Relaxed structures: Pm-3m TmTl(110) on Fm-3m CoSi2(110)

1 cell of TmTl(110) on 1 of CoSi2(110), with [001] along [1-10]; the film is strained by +1.2% and +1.2% in the plane and −1.1% along its normal. The learned potential PET-MAD placed the film on the substrate, for up to three pairs of terminations. DFT then relaxed up to 6 Å on each side of the interface, with the rest of the substrate held and the rest of the film rigid, and the same atoms of each slab alone.

The interface (7 Co, 14 Si, 5 Tl and 5 Tm atoms), relaxed in r2SCAN+rVV10:
31
Lattice="3.7533 0 0 0 5.3079 0 0 0 38.4" pbc="T T F"
Co 3.749 0.003 7.1
Si 1.874 1.279 7.169
Si 1.873 4.032 7.164
Si 0 1.322 8.943
Si 0 3.993 8.943
Co 1.876 2.656 8.97
Co 3.751 0.001 10.811
Si 1.876 1.327 10.844
Si 1.876 3.986 10.845
Si 0 1.327 12.694
Co 1.877 2.654 12.694
Si 0 3.981 12.694
Si 1.878 1.317 14.553
Si 1.878 3.985 14.556
Co 0.001 5.305 14.601
Co 1.879 2.647 16.422
Si 0.002 1.296 16.462
Si 0.002 4 16.46
Si 1.88 1.348 18.256
Si 1.88 3.942 18.256
Co 0.003 5.299 18.516
Tm 0.004 2.64 20.179
Tl 1.882 5.29 20.734
Tl 1.887 2.572 23.053
Tm 0.007 5.22 23.108
Tm 0.009 2.543 25.673
Tl 1.886 5.197 25.673
Tl 1.884 2.552 28.335
Tm 0.006 5.202 28.322
Tm 0.001 2.553 31.008
Tl 1.878 5.206 31.116

The strained slab of Pm-3m TmTl(110) alone (5 Tl and 5 Tm atoms), relaxed in r2SCAN+rVV10:
10
Lattice="3.7533 0 0 0 5.3079 0 0 0 24" pbc="T T F"
Tl 1.898 5.227 6.595
Tm 0.02 2.557 6.729
Tl 1.898 2.463 9.379
Tm 0.02 5.119 9.375
Tm 0.017 2.377 11.98
Tl 1.894 5.031 11.98
Tl 1.892 2.385 14.642
Tm 0.014 5.036 14.629
Tm 0.009 2.386 17.315
Tl 1.886 5.039 17.424
